Relaxed surfaces of La2FeSn4 (Amm2)

Miller indices refer to the conventional cell with roughly a = 4.7 Å, b = 4.7 Å, c = 17.3 Å. A slab's termination, or an adsorbate's site, needn't be the most stable one. Unless it was free, the lattice is the bulk crystal's, which may come from another functional.

A (001) slab (2 Fe, 4 La and 8 Sn atoms), relaxed in RPBE with the first 6 atoms held:
14
Lattice="4.676 0 0 0 9.4441 0 0 0 22.4448" pbc="T T F"
Sn 0 0.02 6.602
Sn 0 4.742 6.602
La 2.338 2.38 7.432
La 2.338 7.102 7.432
Fe 0 0.03 9.149
Fe 0 4.752 9.149
Sn 2.338 0.031 10.205
Sn 0 2.392 10.182
Sn 2.338 4.753 10.205
Sn 0 7.114 10.182
La 0 0.034 12.63
La 0 4.756 12.63
Sn 2.338 2.395 12.789
Sn 2.338 7.117 12.789

A (001) slab with H added as an adsorbate (4 Fe, 1 H, 8 La and 16 Sn atoms, net moment 0.1 μB), relaxed in RPBE with the first 16 atoms held:
29
Lattice="9.352 0 0 0 9.4441 0 0 0 22.4448" pbc="T T F"
Sn 2.338 2.39 7.079
Sn 7.014 2.39 7.079
Sn 2.338 7.112 7.079
Sn 7.014 7.112 7.079
La 0 0.029 7.268
La 4.676 0.029 7.268
La 0 4.752 7.268
La 4.676 4.752 7.268
Sn 2.338 0.026 9.716
Sn 7.014 0.026 9.716
Sn 0 2.391 9.675
Sn 4.676 2.391 9.675
Sn 2.338 4.748 9.716
Sn 7.014 4.748 9.716
Sn 0 7.113 9.675
Sn 4.676 7.113 9.675
Fe 0 0.026 10.708
Fe 4.676 0.025 10.724
Fe 0 4.756 10.75
Fe 4.676 4.759 10.726
La 2.258 2.385 12.51
La 7.094 2.385 12.51
La 2.403 7.119 12.491
La 6.949 7.119 12.491
Sn 4.676 0.087 13.278
Sn 4.676 4.7 13.275
Sn 0 4.856 13.293
Sn 0 9.378 13.287
H 0 1.931 13.56

A (001) slab with H added as an adsorbate (4 Fe, 1 H, 8 La and 16 Sn atoms, net moment 0.2 μB), relaxed in RPBE with the first 16 atoms held:
29
Lattice="9.352 0 0 0 9.4441 0 0 0 22.4448" pbc="T T F"
Sn 2.338 2.39 7.079
Sn 7.014 2.39 7.079
Sn 2.338 7.112 7.079
Sn 7.014 7.112 7.079
La 0 0.029 7.268
La 4.676 0.029 7.268
La 0 4.752 7.268
La 4.676 4.752 7.268
Sn 2.338 0.026 9.716
Sn 7.014 0.026 9.716
Sn 0 2.391 9.675
Sn 4.676 2.391 9.675
Sn 2.338 4.748 9.716
Sn 7.014 4.748 9.716
Sn 0 7.113 9.675
Sn 4.676 7.113 9.675
Fe 4.679 0.03 10.714
Fe 9.349 0.03 10.714
Fe 4.679 4.752 10.725
Fe 9.349 4.752 10.725
La 2.338 2.305 12.511
La 7.014 2.419 12.496
La 7.014 7.08 12.496
La 2.338 7.194 12.511
Sn 4.717 0.027 13.288
Sn 9.312 0.027 13.288
Sn 0.031 4.75 13.273
Sn 4.645 4.75 13.273
H 2.338 0.027 13.494

A (001) slab with H added as an adsorbate (4 Fe, 1 H, 8 La and 16 Sn atoms, net moment 0.1 μB), relaxed in RPBE with the first 12 atoms held:
29
Lattice="9.352 0 0 0 9.4441 0 0 0 22.4448" pbc="T T F"
Sn 0 0.02 6.602
Sn 4.676 0.02 6.602
Sn 0 4.742 6.602
Sn 4.676 4.742 6.602
La 2.338 2.38 7.432
La 7.014 2.38 7.432
La 2.338 7.102 7.432
La 7.014 7.102 7.432
Fe 0 0.03 9.149
Fe 4.676 0.03 9.149
Fe 0 4.752 9.149
Fe 4.676 4.752 9.149
Sn 7.014 0.045 10.225
Sn 0.027 2.385 10.205
Sn 4.649 2.385 10.205
Sn 7.014 4.723 10.209
Sn 2.338 4.755 10.211
Sn 4.732 7.115 10.18
Sn 9.296 7.115 10.18
Sn 2.338 9.437 10.213
La 4.709 4.758 12.629
La 9.319 4.758 12.629
La 0.081 0.006 12.657
La 4.595 0.006 12.657
Sn 2.338 2.438 12.686
Sn 7.014 7.144 12.701
Sn 7.014 2.347 12.776
Sn 2.338 7.012 13.037
H 2.338 8.857 13.706

A (001) slab with OH added as an adsorbate (4 Fe, 1 H, 8 La, 1 O and 16 Sn atoms, net moment 0.2 μB), relaxed in RPBE with the first 12 atoms held:
30
Lattice="9.352 0 0 0 9.4441 0 0 0 22.4448" pbc="T T F"
Sn 0 0.02 6.602
Sn 4.676 0.02 6.602
Sn 0 4.742 6.602
Sn 4.676 4.742 6.602
La 2.338 2.38 7.432
La 7.014 2.38 7.432
La 2.338 7.102 7.432
La 7.014 7.102 7.432
Fe 0 0.03 9.149
Fe 4.676 0.03 9.149
Fe 0 4.752 9.149
Fe 4.676 4.752 9.149
Sn 2.34 0.028 10.185
Sn 7.012 0.028 10.185
Sn -0.001 2.411 10.215
Sn 4.676 2.39 10.165
Sn 2.318 4.752 10.24
Sn 7.034 4.752 10.24
Sn -0.001 7.091 10.218
Sn 4.676 7.114 10.166
La -0.001 0.032 12.606
La 4.676 0.033 12.594
Sn 2.368 2.367 12.636
Sn 6.983 2.368 12.637
La 4.675 4.754 12.615
Sn 2.371 7.144 12.636
Sn 6.98 7.143 12.637
La 0 4.758 13.048
O 0.013 4.786 15.18
H 0.022 4.815 16.146

A (001) slab with OH added as an adsorbate (4 Fe, 1 H, 8 La, 1 O and 16 Sn atoms, net moment 0.1 μB), relaxed in RPBE with the first 16 atoms held:
30
Lattice="9.352 0 0 0 9.4441 0 0 0 22.4448" pbc="T T F"
Sn 2.338 2.39 7.079
Sn 7.014 2.39 7.079
Sn 2.338 7.112 7.079
Sn 7.014 7.112 7.079
La 0 0.029 7.268
La 4.676 0.029 7.268
La 0 4.752 7.268
La 4.676 4.752 7.268
Sn 2.338 0.026 9.716
Sn 7.014 0.026 9.716
Sn 0 2.391 9.675
Sn 4.676 2.391 9.675
Sn 2.338 4.748 9.716
Sn 7.014 4.748 9.716
Sn 0 7.113 9.675
Sn 4.676 7.113 9.675
Fe 0 0.023 10.727
Fe 4.676 0.051 10.746
Fe 4.676 4.732 10.749
Fe 0 4.753 10.734
La 2.649 2.411 12.457
La 6.703 2.411 12.457
La 2.05 7.127 12.575
La 7.302 7.127 12.575
Sn 0 0.636 13.206
Sn 0 4.186 13.228
Sn 4.676 5.037 13.294
Sn 4.676 9.222 13.293
O 0 7.195 13.942
H 0 7.001 14.893

A (001) slab with OH added as an adsorbate (4 Fe, 1 H, 8 La, 1 O and 16 Sn atoms, net moment 0.2 μB), relaxed in RPBE with the first 12 atoms held:
30
Lattice="9.352 0 0 0 9.4441 0 0 0 22.4448" pbc="T T F"
Sn 0 0.02 6.602
Sn 4.676 0.02 6.602
Sn 0 4.742 6.602
Sn 4.676 4.742 6.602
La 2.338 2.38 7.432
La 7.014 2.38 7.432
La 2.338 7.102 7.432
La 7.014 7.102 7.432
Fe 0 0.03 9.149
Fe 4.676 0.03 9.149
Fe 0 4.752 9.149
Fe 4.676 4.752 9.149
Sn 2.338 0.026 10.158
Sn 7.014 0.02 10.17
Sn 4.717 2.404 10.188
Sn 9.311 2.404 10.188
Sn 2.338 4.739 10.21
Sn 4.697 7.098 10.205
Sn 9.331 7.098 10.205
Sn 7.014 4.754 10.281
Sn 2.338 2.147 12.488
Sn 2.338 7.336 12.518
La 4.803 0.03 12.607
La 9.225 0.03 12.607
Sn 7.014 2.524 12.794
La 0.267 4.75 12.832
La 4.409 4.75 12.832
Sn 7.014 6.99 12.788
O 2.338 4.662 14.285
H 2.338 3.981 14.981

A (001) slab (4 Fe, 8 La and 16 Sn atoms), relaxed in RPBE with the first 16 atoms held:
28
Lattice="9.352 0 0 0 9.4441 0 0 0 22.4448" pbc="T T F"
Sn 2.338 2.39 7.079
Sn 7.014 2.39 7.079
Sn 2.338 7.112 7.079
Sn 7.014 7.112 7.079
La 0 0.029 7.268
La 4.676 0.029 7.268
La 0 4.752 7.268
La 4.676 4.752 7.268
Sn 2.338 0.026 9.716
Sn 7.014 0.026 9.716
Sn 0 2.391 9.675
Sn 4.676 2.391 9.675
Sn 2.338 4.748 9.716
Sn 7.014 4.748 9.716
Sn 0 7.113 9.675
Sn 4.676 7.113 9.675
Fe 0 0.031 10.73
Fe 4.676 0.03 10.728
Fe 0 4.753 10.729
Fe 4.676 4.753 10.728
La 2.34 2.373 12.49
La 7.012 2.373 12.49
La 2.341 7.095 12.49
La 7.011 7.095 12.49
Sn 0 0.011 13.283
Sn 4.676 0.012 13.282
Sn 0 4.734 13.282
Sn 4.676 4.732 13.282

A (100) slab with La6Sn12 beyond the crystal's formula (2 Fe, 10 La and 20 Sn atoms), relaxed in r2SCAN:
32
Lattice="9.1054 0 0 -2.4022 9.0221 0 0 0 24.8683" pbc="T T F"
La 0.191 0.054 7.878
Sn 1.853 2.908 7.931
La -1.01 4.565 7.878
Sn 0.652 7.419 7.931
Sn 6.347 1.682 8.212
Sn 5.146 6.193 8.212
Sn 5.331 3.827 9.914
Sn 4.13 8.338 9.914
La 3.494 0.928 10.182
Sn 0.136 2.453 10.187
La 2.293 5.439 10.182
Sn -1.065 6.964 10.187
Sn 6.16 1.633 12.434
Sn 2.008 2.949 12.434
Fe 4.554 3.621 12.434
La 7.846 4.496 12.434
Sn 4.959 6.144 12.434
Sn 0.807 7.46 12.434
Fe 3.352 8.132 12.434
La 6.645 9.007 12.434
La 3.494 0.928 14.687
Sn 0.136 2.453 14.681
La 2.293 5.439 14.687
Sn -1.065 6.964 14.681
Sn 5.331 3.827 14.955
Sn 4.13 8.338 14.955
Sn 6.347 1.682 16.657
Sn 5.146 6.193 16.657
Sn 1.853 2.908 16.937
Sn 0.652 7.419 16.937
La 0.191 0.054 16.991
La -1.01 4.565 16.991

A (100) slab with La4Sn12 beyond the crystal's formula (4 Fe, 12 La and 28 Sn atoms, net moment 0.1 μB), relaxed in r2SCAN:
44
Lattice="9.1054 0 0 -2.4022 9.0221 0 0 0 29.4825" pbc="T T F"
La 0.543 0.145 7.872
Sn 2.335 3.002 7.984
Sn 1.159 7.596 7.985
Sn 6.868 1.862 8.444
Sn 5.678 6.302 8.445
Sn 4.991 3.731 9.688
Sn 3.817 8.272 9.717
Sn -0.865 6.943 10.049
Sn 0.295 2.556 10.066
La 2.182 5.413 10.328
La 3.431 0.911 10.461
Fe 4.377 3.571 12.321
Fe 3.159 8.078 12.346
La 7.715 4.458 12.389
La 6.53 8.971 12.403
Sn 6.062 1.598 12.505
Sn 4.836 6.113 12.462
Sn 1.846 2.911 12.584
Sn 0.634 7.415 12.584
La 3.409 0.904 14.741
Sn -0.104 2.385 14.741
Sn 5.344 3.847 14.741
La 2.177 5.412 14.741
Sn -1.308 6.889 14.741
Sn 4.167 8.34 14.741
Sn 1.846 2.911 16.899
Sn 0.634 7.415 16.899
Sn 6.062 1.598 16.978
Sn 4.836 6.113 17.02
La 7.715 4.458 17.094
Fe 3.159 8.078 17.136
La 6.53 8.971 17.08
Fe 4.377 3.571 17.161
La 3.431 0.911 19.021
La 2.182 5.413 19.154
Sn 0.295 2.556 19.417
Sn -0.865 6.943 19.433
Sn 4.991 3.731 19.795
Sn 3.817 8.272 19.765
Sn 6.868 1.862 21.039
Sn 5.678 6.302 21.038
Sn 2.335 3.002 21.498
Sn 1.159 7.596 21.498
La 0.543 0.145 21.611

A (100) slab with La6Sn10 beyond the crystal's formula (4 Fe, 14 La and 26 Sn atoms, net moment 0.3 μB), relaxed in r2SCAN:
44
Lattice="9.1054 0 0 -2.4022 9.0221 0 0 0 29.4825" pbc="T T F"
La -1.127 4.722 8.029
Sn 4.804 6.083 8.028
Sn 0.7 7.457 7.985
La -2.251 8.864 8.025
Sn 6.612 1.75 8.45
Sn 0.414 2.509 9.934
Sn 5.386 3.949 9.944
Sn 4.217 8.247 9.934
La 2.274 5.472 10.233
La 3.556 0.895 10.264
Sn -0.998 6.981 10.295
Fe 4.455 3.597 12.336
Fe 3.286 8.111 12.337
La 9.037 0.015 12.441
La 7.851 4.458 12.432
Sn 6.13 1.625 12.461
Sn 1.932 2.919 12.468
Sn 4.946 6.137 12.512
Sn 0.767 7.458 12.546
La 3.506 0.951 14.741
Sn 0.123 2.451 14.741
Sn 5.478 3.855 14.741
La 2.31 5.424 14.741
Sn -1.14 6.941 14.741
Sn 4.272 8.393 14.741
Sn 0.767 7.458 16.937
La 9.037 0.015 17.041
Sn 6.13 1.625 17.021
Sn 1.932 2.919 17.014
Sn 4.946 6.137 16.97
Fe 4.455 3.597 17.146
La 7.851 4.458 17.05
Fe 3.286 8.111 17.146
La 3.556 0.895 19.219
La 2.274 5.472 19.249
Sn -0.998 6.981 19.187
Sn 0.414 2.509 19.549
Sn 5.386 3.949 19.539
Sn 4.217 8.247 19.548
Sn 6.612 1.75 21.033
La -1.127 4.722 21.454
Sn 4.804 6.083 21.455
Sn 0.7 7.457 21.498
La -2.251 8.864 21.457

A (100) slab with La2Sn2 beyond the crystal's formula (4 Fe, 10 La and 18 Sn atoms, net moment 0.7 μB), relaxed in r2SCAN:
32
Lattice="9.1054 0 0 -2.4022 9.0221 0 0 0 24.8683" pbc="T T F"
Sn 4.143 8.533 7.603
Sn 5.783 6.112 7.685
Sn -0.55 6.89 7.719
La 3.579 0.666 8.175
La 2.454 5.493 8.198
Sn 6.21 1.497 9.95
Sn 1.796 2.752 9.954
Fe 3.209 7.876 9.994
Fe 4.338 3.344 10.136
La 6.67 8.837 10.124
La 7.875 4.331 10.168
Sn 0.666 7.278 10.339
Sn 4.9 5.932 10.471
La 3.495 0.877 12.434
Sn 0.224 2.317 12.434
Sn 5.613 3.589 12.434
La 2.298 5.217 12.434
Sn -1.378 6.699 12.434
Sn 4.303 8.446 12.434
Sn 4.9 5.932 14.397
Sn 0.666 7.278 14.529
Fe 4.338 3.344 14.733
La 7.875 4.331 14.7
La 6.67 8.837 14.744
Sn 6.21 1.497 14.918
Sn 1.796 2.752 14.915
Fe 3.209 7.876 14.874
La 3.579 0.666 16.693
La 2.454 5.493 16.671
Sn -0.55 6.89 17.15
Sn 5.783 6.112 17.183
Sn 4.143 8.533 17.265

A (100) slab with La2Sn4 beyond the crystal's formula (4 Fe, 10 La and 20 Sn atoms), relaxed in r2SCAN:
34
Lattice="9.1054 0 0 -2.4022 9.0221 0 0 0 24.8683" pbc="T T F"
Sn 5.242 3.797 7.64
Sn 4.041 8.308 7.64
Sn 0.481 2.54 7.822
Sn -0.72 7.051 7.822
La 3.417 0.904 7.898
La 2.216 5.416 7.898
Sn 6.222 1.652 9.819
Sn 5.021 6.163 9.819
Fe 4.485 3.607 10.117
La 7.884 4.506 10.079
Fe 3.284 8.118 10.117
La 6.682 9.017 10.079
Sn 1.97 2.937 10.231
Sn 0.769 7.448 10.231
La 3.674 0.976 12.434
Sn 0.094 2.44 12.434
Sn 5.593 3.896 12.434
La 2.473 5.487 12.434
Sn -1.107 6.951 12.434
Sn 4.392 8.407 12.434
Sn 1.97 2.937 14.637
Sn 0.769 7.448 14.637
Fe 4.485 3.607 14.751
La 7.884 4.506 14.79
Fe 3.284 8.118 14.751
La 6.682 9.017 14.79
Sn 6.222 1.652 15.05
Sn 5.021 6.163 15.05
La 3.417 0.904 16.97
Sn 0.481 2.54 17.046
La 2.216 5.416 16.97
Sn -0.72 7.051 17.046
Sn 5.242 3.797 17.228
Sn 4.041 8.308 17.228

A (100) slab with La10Sn20 beyond the crystal's formula (2 Fe, 14 La and 28 Sn atoms), relaxed in r2SCAN:
44
Lattice="9.1054 0 0 -2.4022 9.0221 0 0 0 29.4825" pbc="T T F"
La 3.323 0.88 7.915
Sn 0.51 2.545 7.917
La 2.122 5.391 7.915
Sn -0.691 7.056 7.917
Sn 4.838 3.695 8.616
Sn 3.637 8.206 8.616
La 0.08 0.018 10.156
Sn 6.214 1.644 10.238
Sn 2.153 2.985 10.24
La -1.121 4.529 10.156
Sn 5.013 6.155 10.238
Sn 0.952 7.496 10.24
Sn 0.224 2.473 12.447
Sn 5.549 3.883 12.381
Sn -0.977 6.984 12.447
Sn 4.348 8.394 12.381
La 3.618 0.958 12.517
La 2.417 5.469 12.517
La 0.079 0.021 14.741
Sn 6.303 1.676 14.741
Sn 1.995 2.944 14.741
Fe 4.52 3.621 14.741
La -1.122 4.533 14.741
Sn 5.102 6.187 14.741
Sn 0.794 7.455 14.741
Fe 3.319 8.133 14.741
La 3.618 0.958 16.965
Sn 0.224 2.473 17.036
La 2.417 5.469 16.965
Sn -0.977 6.984 17.036
Sn 5.549 3.883 17.101
Sn 4.348 8.394 17.101
Sn 6.214 1.644 19.245
Sn 2.153 2.985 19.242
Sn 5.013 6.155 19.245
Sn 0.952 7.496 19.242
La 0.08 0.018 19.326
La -1.121 4.529 19.326
Sn 4.838 3.695 20.866
Sn 3.637 8.206 20.866
La 3.323 0.88 21.568
Sn 0.51 2.545 21.565
La 2.122 5.391 21.568
Sn -0.691 7.056 21.565

A (001) slab with N added as an adsorbate (4 Fe, 8 La, 1 N and 16 Sn atoms, net moment 0.2 μB), relaxed in RPBE with the first 16 atoms held:
29
Lattice="9.352 0 0 0 9.4441 0 0 0 22.4448" pbc="T T F"
Sn 2.338 2.39 7.079
Sn 7.014 2.39 7.079
Sn 2.338 7.112 7.079
Sn 7.014 7.112 7.079
La 0 0.029 7.268
La 4.676 0.029 7.268
La 0 4.752 7.268
La 4.676 4.752 7.268
Sn 2.338 0.026 9.716
Sn 7.014 0.026 9.716
Sn 0 2.391 9.675
Sn 4.676 2.391 9.675
Sn 2.338 4.748 9.716
Sn 7.014 4.748 9.716
Sn 0 7.113 9.675
Sn 4.676 7.113 9.675
Fe 0 0.048 10.763
Fe 4.676 0.046 10.758
Fe 4.676 4.732 10.778
Fe 0 4.807 10.982
La 2.5 2.154 12.452
La 6.852 2.154 12.452
N 0 5.852 12.551
La 2.117 6.857 12.559
La 7.236 6.857 12.559
Sn 0 0.04 13.301
Sn 4.676 4.616 13.342
Sn 4.676 9.184 13.298
Sn 0 4.01 13.707
